Relaxed structures: amorphous Zr63Al27Hf10 oxynitride with 50% N

A learned potential made each cell by melting and quenching, and DFT then relaxed it at 0 K.

A cell of the glass, with its volume free (Al11Hf4N31O30Zr26), relaxed in r2SCAN+rVV10:
102
Lattice="10.8777 0 0 0 10.8777 0 0 0 10.8777" pbc="T T T"
Zr 2.424 3.146 0.237
O 9.641 4.912 0.417
O 2.464 7.945 0.492
O 7.748 2.668 0.594
N 10.447 7.556 0.67
O 5.269 7.952 0.669
N 0.424 2.238 0.915
O 8.012 10.63 0.896
N 10.645 10.314 0.982
Zr 6.171 9.723 1.089
O 4.432 10.861 1.051
Zr 5.752 3.946 1.179
Al 10.625 3.87 1.571
O 1.388 4.636 1.595
Zr 8.529 6.814 1.715
Zr 3.818 7.048 1.836
Zr 0.925 8.673 1.837
N 4.252 5.074 2.084
Al 1.168 1.081 2.181
N 2.803 2.116 2.31
Al 8.019 2.474 2.342
O 2.117 10.372 2.391
N 7.158 5.509 2.617
O 7.65 8.598 2.663
Zr 9.329 10.411 2.71
O 6.331 2.916 2.912
N 9.402 3.537 2.9
Zr 3.841 0.312 3.033
O 2.202 7.43 3.099
O 5.731 10.217 3.126
Zr 2.55 3.934 3.205
N 9.718 6.463 3.321
N 8.217 1.048 3.455
N 0.086 0.808 3.596
N 4.909 7.405 3.627
N 10.738 9.075 3.706
Al 6.283 8.683 3.86
Hf 5.48 5.449 3.956
Zr 8.568 5.021 4.162
N 0.959 3.624 4.357
Zr 10.137 2.384 4.531
O 4.443 1.466 4.646
Zr 6.625 1.608 4.741
O 3.896 4.345 4.767
Hf 10.727 7.369 4.824
O 3.61 9.756 4.864
Zr 3.085 7.791 5.009
Hf 0.569 10.497 5.254
N 8.248 2.999 5.536
N 6.892 5.68 5.525
O 1.583 6.331 5.537
O 6.676 8.676 5.551
Al 0.817 4.693 5.781
O 10.055 5.484 5.878
O 2.049 0.925 6.091
O 9.332 8.009 6.113
N 9.77 0.098 6.225
Zr 3.706 2.721 6.203
N 5.72 2.916 6.257
Al 6.149 7.198 6.432
N 1.507 8.961 6.394
N 7.081 0.46 6.497
Al 7.06 4.094 6.49
N 4.301 7.044 6.478
O 10.657 2.83 6.7
Zr 8.137 9.604 6.947
Zr 3.244 10.384 6.861
O 1.999 4.169 7.046
Zr 8.96 1.654 7.268
Al 5.988 1.534 7.483
Zr 9.005 6.43 7.493
N 4.243 1.177 7.772
Zr 3.206 5.899 7.775
O 7.89 4.698 7.934
N 7.164 7.515 7.968
O 4.434 4.32 8.072
Al 0.786 8.546 8.091
Hf 0.684 3.309 8.466
O 10.23 4.94 8.736
N 6.902 2.419 8.812
N 1.798 7.146 8.766
N 10.076 7.61 8.773
N 8.635 10.538 8.832
N 3.293 9.76 8.923
N 9.784 2.255 9.254
Al 5.487 3.651 9.293
O 0.449 9.851 9.262
O 4.315 6.891 9.361
N 1.918 1.805 9.534
Al 3.056 8.129 9.7
Zr 3.973 0.564 9.785
Zr 8.507 3.952 9.787
O 1.701 4.569 9.797
Zr 6.283 6.977 9.792
O 5.977 10.662 10.028
Zr 7.631 0.904 10.087
Zr 0.349 6.27 10.072
Zr 0.185 0.854 10.218
N 6.541 4.966 10.301
Zr 9.544 9.038 10.268
N 4.542 2.875 10.712
O 7.748 7.995 10.872

A cell of the glass, with its volume free (Al11Hf4N29O29Zr24), relaxed in r2SCAN+rVV10:
97
Lattice="10.5798 0 0 0 10.5798 0 0 0 10.5798" pbc="T T T"
O 3.792 6.485 0.151
Zr 5.286 4.742 0.379
O 1.195 7.465 0.388
O 6.386 9.688 0.392
Hf 9.572 4.242 0.546
N 6.474 6.651 0.541
N 1.107 4.502 0.62
O 5.436 2.559 0.701
N 9.666 9.417 0.829
Zr 4.92 8.203 0.873
O 8.079 1.105 0.99
O 9.297 6.213 1.04
Al 2.847 0.771 1.248
O 7.535 4.26 1.427
Hf 10.065 0.785 1.586
Al 10.233 7.73 1.575
Hf 2.356 6.059 1.696
O 3.809 9.91 1.697
O 3.999 4.824 2.004
Zr 7.652 9.652 1.977
O 1.393 10.495 2.06
Al 1.206 3.487 2.179
N 2.538 2.227 2.344
Zr 6.744 2.24 2.261
Zr 7.542 6.247 2.326
O 10.109 2.932 2.383
O 3.511 7.605 2.433
O 6.17 8.235 2.655
Al 2.367 8.972 2.691
O 8.724 7.929 2.807
N 0.851 7.781 3.033
N 6.453 0.363 3.102
Al 3.537 3.558 3.265
N 9.245 0.213 3.369
N 1.841 4.749 3.421
O 5.242 3.2 3.472
O 9.329 5.462 3.852
Zr 5.056 9.442 4.044
Zr 1.948 0.996 4.099
N 7.695 2.811 4.055
O 6.661 5.571 4.129
N 2.995 9.783 4.284
Zr 9.902 9.099 4.363
Zr 0.685 6.236 4.482
Zr 9.427 3.55 4.739
Al 6.292 3.869 4.706
Zr 7.668 0.707 4.858
N 3.268 2.183 5.035
O 0.543 2.293 5.047
N 8.13 9.263 5.36
N 5.057 7.95 5.474
O 5.771 0.198 5.564
Zr 7.942 6.501 5.551
O 2.19 7.221 5.613
N 0.643 10.294 5.598
O 3.621 4.887 5.801
O 0.491 4.768 5.944
Al 3.84 6.624 5.87
N 9.87 7.263 5.932
Zr 2.05 3.453 6.119
O 8.867 1.828 6.224
Zr 2.232 9.178 6.272
N 5.914 3.396 6.45
N 8.525 4.748 6.427
Al 10.527 1.176 6.522
Zr 4.654 1.506 6.646
Zr 8.68 8.936 7.343
N 3.775 10.224 7.25
O 7.218 7.138 7.43
Zr 5.338 8.592 7.454
O 3.259 2.876 7.625
Hf 10.2 5.701 7.618
N 4.196 6.677 7.732
N 0.677 2.388 7.807
Zr 4.642 4.549 7.786
Zr 7.581 3.459 7.855
N 6.979 9.629 8.177
N 9.921 10.412 8.286
O 1.528 5.315 8.394
N 1.863 8.783 8.473
N 5.655 1.658 8.594
N 9.563 7.461 8.749
Al 10.067 1.54 8.958
N 6.37 4.787 8.974
Al 3.16 10.113 8.983
O 8.388 2.023 9.058
Zr 2.68 6.978 9.087
N 9.111 4.727 9.172
Zr 1.793 3.298 9.441
Zr 7.708 6.369 9.404
Zr 7.035 0.511 9.536
O 4.273 8.795 9.54
Zr 0.088 8.913 9.595
N 3.813 3.961 9.714
Al 4.449 2.184 9.842
N 2.949 1.087 10.025
O 0.086 2.087 10.525

A cell of the glass, with its volume free (Al10Hf4N30O30Zr26), relaxed in r2SCAN+rVV10:
100
Lattice="10.7934 0 0 0 10.7934 0 0 0 10.7934" pbc="T T T"
Zr 2.787 2.702 -0.001
Hf 9.767 4.341 0.209
O 4.731 6.395 0.174
Zr 4.224 8.513 0.223
O 7.716 0.423 0.346
O 9.818 6.393 0.429
O 9.761 2.302 0.552
N 1.182 4.127 0.8
Hf 7.442 9.244 0.76
N 6.614 2.784 0.868
N 1.43 1.255 0.958
N 4.214 1.258 0.967
O 3.92 3.992 1.288
Zr 0.119 7.891 1.268
Zr 8.175 1.809 1.68
N 6.153 8.119 1.827
O 9.056 8.672 1.914
O 6.271 5.152 2.051
Al 5.196 6.535 2.064
Zr 2.779 0.103 2.217
Zr 0.283 2.321 2.337
O 9.209 3.937 2.281
N 3.702 8.979 2.29
Zr 5.011 2.51 2.458
Zr 2.408 4.825 2.501
N 1.014 9.37 2.606
N 0.982 6.509 2.731
O 7.171 10.356 2.8
Al 5.382 9.576 2.977
N 3.834 6.261 3.348
N 6.886 2.379 3.536
Zr 7.567 4.381 3.516
O 8.626 6.324 3.505
Zr 2.297 7.914 3.498
N 4.56 0.505 3.563
Zr 8.025 8.165 3.613
N 9.429 1.139 3.693
N 0.923 3.852 3.672
N 1.478 1.104 3.751
N 3.753 3.46 3.912
Al 7.581 0.74 4.095
Hf 10.404 5.398 4.128
Zr 0.195 10.32 4.242
O 6.074 8.592 4.334
O 9.511 8.673 4.909
Zr 2.148 2.719 4.969
N 8.909 4.102 5.132
Zr 4.403 5.142 5.103
O 6.41 5.239 5.071
N 1.497 8.741 5.318
Zr 4.887 1.191 5.473
N 6.883 0.266 5.71
Zr 9.547 2.334 5.752
N 0.241 6.107 5.879
Al 6.148 9.348 5.875
Al 10.705 7.901 6.143
O 5.384 3.117 6.246
N 3.066 1.439 6.439
O 2.93 4.323 6.399
O 4.079 6.743 6.377
O 4.514 9.884 6.403
O 10.399 0.171 6.462
N 0.553 2.893 6.621
Zr 3.03 8.432 6.686
Zr 7.145 4.384 6.851
O 6.796 8.124 6.87
O 8.054 2.468 7.206
Zr 1.068 4.898 7.337
Al 7.166 0.921 7.468
Zr 1.282 1.102 7.514
O 8.283 5.824 7.539
Zr 4.087 3.035 7.94
O 2.005 7.028 7.912
N 10.298 8.269 7.98
O 2.011 9.691 8.04
Al 9.751 10.115 8.048
N 5.471 1.075 8.264
N 5.584 4.894 8.293
N 7.988 10.388 8.359
Zr 4.044 6.219 8.551
N 4.342 8.332 8.747
Zr 6.665 8.87 8.652
Zr 3.884 10.543 8.737
O 0.02 0.429 9.04
Zr 9.219 6.612 9.013
Al 1.15 8.246 9.045
N 2.631 1.527 9.067
N 2.745 4.558 9.08
N 10.719 5.091 9.133
O 4.838 3.004 9.883
O 7.819 7.922 10.002
O 7.957 4.806 10.162
Al 1.488 5.35 10.182
Al 1.116 0.024 10.405
N 5.616 9.881 10.393
Hf 5.86 1.23 10.456
O 1.722 7.11 10.508
O 0.323 9.18 10.466
O 2.776 9.954 10.565
Zr 6.006 4.552 10.665

A cell of the glass, with its volume free (Al11Hf4N29O29Zr24), relaxed in r2SCAN+rVV10:
97
Lattice="10.7931 0 0 0 10.7931 0 0 0 10.7931" pbc="T T T"
O 5.209 7.653 0.201
O 7.937 8.27 0.226
Zr 3.701 9.19 0.152
O 7.614 5.374 0.318
O 1.764 10.702 0.385
Zr 7.796 10.397 0.483
N 4.236 5.278 0.924
O 6.097 0.004 1.289
N 10.004 1.838 1.268
Zr 5.752 3.959 1.36
Hf 0.141 3.706 1.501
Zr 1.014 7.302 1.451
Hf 0.007 10.708 1.639
O 1.196 5.315 1.937
Zr 7.784 6.856 1.878
N 4.275 2.292 2.006
O 4.011 9.115 2.086
O 8.81 10.037 2.185
Zr 4.609 6.821 2.374
N 0.59 8.965 2.426
Al 5.671 1.139 2.544
O 6.972 2.39 2.561
N 9.343 4.156 2.599
O 6.352 5.54 2.59
O 6.407 8.042 2.828
N 2.585 7.148 2.888
O 1.505 2.993 3.055
Zr 8.909 2.225 3.184
N 9.356 7.061 3.161
Al 3.065 2.091 3.399
Al 2.149 5.483 3.445
O 2.327 0.453 3.471
O 10.309 0.566 3.631
O 3.867 5.058 3.69
Zr 2.641 9.028 3.68
Zr 9.785 8.942 4.006
N 5.509 0.423 4.221
Zr 9.567 5.3 4.37
Zr 6.052 9.244 4.446
Al 0.956 0.326 4.594
N 0.906 5.334 4.867
N 4.207 8.384 4.929
N 0.965 9.348 4.926
O 8.051 9.765 4.867
N 9.631 3.047 5.06
Hf 0.94 3.21 5.083
N 3.277 2.701 5.215
Al 4.252 4.307 5.24
Zr 5.694 1.713 5.829
N 5.91 3.781 5.837
N 0.863 1.364 6.042
N 8.373 5.782 5.972
O 9.75 8.291 6.164
O 3.708 5.609 6.366
O 6.349 8.618 6.553
Zr 4.337 7.636 6.83
N 7.569 1.176 6.853
Zr 9.661 1.878 6.906
Zr 1.68 5.615 6.881
Hf 0.873 9.21 6.962
Zr 8.044 9.918 6.954
Zr 6.864 5.041 7.071
Al 9.277 6.907 7.088
N 1.123 3.628 7.211
O 2.222 7.67 7.152
O 9.934 10.62 7.162
Zr 2.541 1.892 7.27
N 4.729 1.285 7.608
O 10.695 6.197 7.907
N 2.229 10.608 7.893
O 5.525 6.291 8.306
Al 4.068 10.502 8.34
N 7.872 3.818 8.443
N 8.338 7.197 8.647
N 4.501 8.75 8.648
Zr 6.619 2.163 8.846
O 10.276 1.629 8.92
N 0.231 8.759 8.873
Al 1.163 3.815 9.106
N 2.09 5.456 9.099
O 7.342 9.867 9.052
Al 1.01 7.082 9.3
Zr 6.449 8.007 9.292
Zr 0.798 0.092 9.424
N 2.168 2.299 9.442
Zr 8.915 5.306 9.64
Al 9.49 8.355 9.869
Zr 3.836 6.115 9.965
O 4.267 0.182 10.069
N 5.384 3.077 10.221
N 10.42 3.963 10.243
O 7.898 1.516 10.277
Al 9.489 2.3 10.33
O 10.366 6.887 10.617
N 2.353 7.653 10.629
O 9.887 10.112 10.631
Zr 3.737 1.979 10.723

A cell of the glass, with its volume free (Al10Hf4N28O29Zr24), relaxed in r2SCAN+rVV10:
95
Lattice="10.6909 0 0 0 10.6909 0 0 0 10.6909" pbc="T T T"
Zr 9.347 9.586 0.077
Zr 6.145 10.303 0.085
N 4.173 4.072 0.219
O 6.112 6.435 0.486
Zr 10.484 6.578 0.581
Zr 2.077 0.211 0.736
Zr 7.76 2.302 0.946
Zr 0.492 3.318 1.018
Al 4.677 7.445 0.953
N 7.949 0.046 1.249
O 4.276 0.824 1.21
N 8.533 7.678 1.218
N 0.227 10.049 1.256
N 5.628 8.938 1.514
N 6.873 4.033 1.563
O 2.936 9.336 1.823
Al 3.507 4.658 1.899
N 9.72 5.087 1.908
N 1.463 1.741 1.979
N 9.534 2.455 1.986
O 3.725 6.455 2.071
Zr 7.766 5.805 2.221
O 0.84 7.085 2.154
O 1.805 4.317 2.467
Zr 10.306 0.625 2.74
Hf 7.539 9.11 2.748
Zr 4.474 10.406 2.896
O 4.094 3.608 3.193
Zr 2.344 7.975 3.177
Al 8.973 3.468 3.487
Hf 0.284 5.597 3.645
Hf 2.216 2.603 3.828
O 9.188 9.724 3.856
N 6.909 7.554 4.02
N 6.275 10.371 3.966
O 3.422 0.967 4.128
N 7.707 4.751 4.11
O 8.554 1.91 4.304
O 10.51 3.734 4.424
Zr 5.652 4.204 4.352
O 2.03 6.321 4.447
O 1.018 8.927 4.439
N 0.849 1.055 4.46
N 3.819 8.865 4.513
N 9.688 6.793 4.59
Al 10.017 8.55 4.935
Al 7.974 6.369 5.003
Zr 5.719 8.796 5.309
Zr 6.909 1.198 5.411
Zr 2.245 10.432 5.505
N 5.577 2.709 5.691
O 2.308 3.553 5.74
N 4.822 5.46 5.723
Zr 10.174 1.837 5.763
Zr 3.084 6.839 6.082
O 7.435 6.449 6.722
N 6.182 10.4 6.75
N 9.433 8.642 6.801
O 0.619 0.228 6.885
N 8.444 1.274 6.937
N 3.223 0.697 7.085
Zr 4.152 3.697 7.057
N 2.178 8.575 7.065
Al 1.244 4.297 7.171
Al 5.744 6.174 7.187
O 4.867 7.773 7.165
O 10.522 5.439 7.333
N 0.127 2.792 7.434
N 2.553 5.671 7.553
Al 4.912 0.729 7.747
Zr 8.077 9.964 7.736
Zr 9.226 6.681 7.931
Zr 0.434 9.2 8.07
Zr 1.77 1.502 8.329
O 2.474 3.457 8.4
O 4.937 2.331 8.526
N 5.159 5.077 8.511
Zr 3.512 8.836 8.601
Zr 9.339 2.103 8.7
N 9.591 0.015 9.043
O 4.773 10.301 9.168
O 1.89 9.965 9.414
Zr 3.057 5.32 9.536
O 7.928 5.992 9.49
N 10.26 7.788 9.481
N 7.315 9.016 9.517
O 8.034 3.264 9.812
O 0.238 2.229 10.045
O 2.794 1.582 10.073
Hf 6.322 4.587 10.133
O 3.687 7.383 10.087
Al 4.387 2.21 10.439
Al 7.416 7.439 10.421
O 6.111 1.688 10.587
O 1.187 5.176 10.552

A cell of the glass, with its volume free (Al11Hf4N31O30Zr26), relaxed in r2SCAN+rVV10:
102
Lattice="10.8867 0 0 0 10.8867 0 0 0 10.8867" pbc="T T T"
O 5.076 8.203 0.077
Al 6.681 9.056 0.162
O 6.04 10.791 0.21
Al 1.564 9.032 0.338
Zr 6.91 4.58 0.426
N 8.513 3.341 0.535
Hf 9.727 7.276 0.469
Hf 4.006 3.122 0.827
Zr 3.827 0.005 0.996
N 9.019 0.534 1.147
N 8.118 8.557 1.243
Zr 10.275 4.117 1.312
N 5.957 2.936 1.451
O 3.302 6.347 1.491
O 0.285 8.435 1.472
Zr 0.402 1.006 1.552
Al 4.261 7.868 1.645
N 2.878 9.15 1.693
Zr 7.056 1.248 1.755
N 2.512 1.356 1.85
N 9.385 6.009 2.202
O 6.65 5.375 2.342
Al 9.047 9.786 2.289
N 4.962 0.417 2.707
N 3.721 3.575 2.837
Zr 7.606 7.183 2.841
N 10.601 2.571 2.864
O 0.981 5.079 2.853
N 5.594 8.164 2.915
O 10.636 10.565 3.099
O 7.572 10.558 3.25
Zr 5.843 3.781 3.432
Zr 3.012 5.409 3.406
Zr 1.65 9.013 3.406
O 7.542 2.388 3.458
Al 10.625 6.228 3.515
Al 5.832 9.933 3.522
Zr 3.403 1.564 3.727
O 8.951 8.574 3.758
O 3.07 7.499 4.013
Zr 9.156 1.246 4.112
O 4.869 5.445 4.364
O 0.564 7.538 4.386
Zr 0.521 3.48 4.534
O 4.888 2.523 4.87
O 10.128 5.162 4.87
N 2.448 10.326 4.872
N 7.22 7.032 5.029
Zr 5.157 7.404 4.959
N 2.052 2.18 5.278
N 5.667 9.558 5.34
N 2.199 4.998 5.395
Zr 8.075 9.352 5.47
N 10.262 2.145 5.626
O 9.946 10.497 5.711
N 7.668 0.683 5.773
Zr 8.363 5.459 5.803
Zr 0.944 0.48 5.968
Zr 1.821 6.942 6.046
N 7.358 3.754 6.177
Zr 6.214 2.035 6.348
Zr 4.02 9.964 6.43
Zr 2.939 3.544 6.652
N 3.659 7.878 6.705
O 4.543 1.007 7.185
Hf 9.054 1.313 7.197
O 8.358 8.539 7.238
O 4.684 3.8 7.575
N 0.792 6.307 7.626
O 0.985 9.247 7.657
N 8.855 5.542 7.759
O 1.413 0.905 7.918
Al 7.843 3.753 8.044
O 1.59 3.516 8.178
N 7.065 1.789 8.384
N 9.486 2.98 8.431
O 5.677 6.688 8.398
O 4.507 9.778 8.543
Zr 10.711 4.742 8.617
Al 0.632 7.788 8.652
N 9.659 0.108 8.781
Zr 7.674 6.876 8.771
Zr 3.989 7.828 8.834
Al 8.86 9.378 8.758
Al 5.034 4.976 8.861
Al 0.573 10.488 8.861
O 3.405 5.789 8.988
Zr 5.423 0.691 9.085
O 6.807 4.607 9.161
O 7.255 9.014 9.406
N 9.904 8.074 9.469
Zr 1.867 2.011 9.715
N 2.071 7.843 9.925
N 3.922 1.537 10.246
Hf 9.198 1.8 10.224
N 1.341 10.75 10.549
N 0.116 5.498 10.612
O 4.873 4.644 10.666
Zr 2.256 5.82 10.658
O 7.924 6.362 10.683
O 2.337 3.776 10.779
N 0.133 2.396 10.868
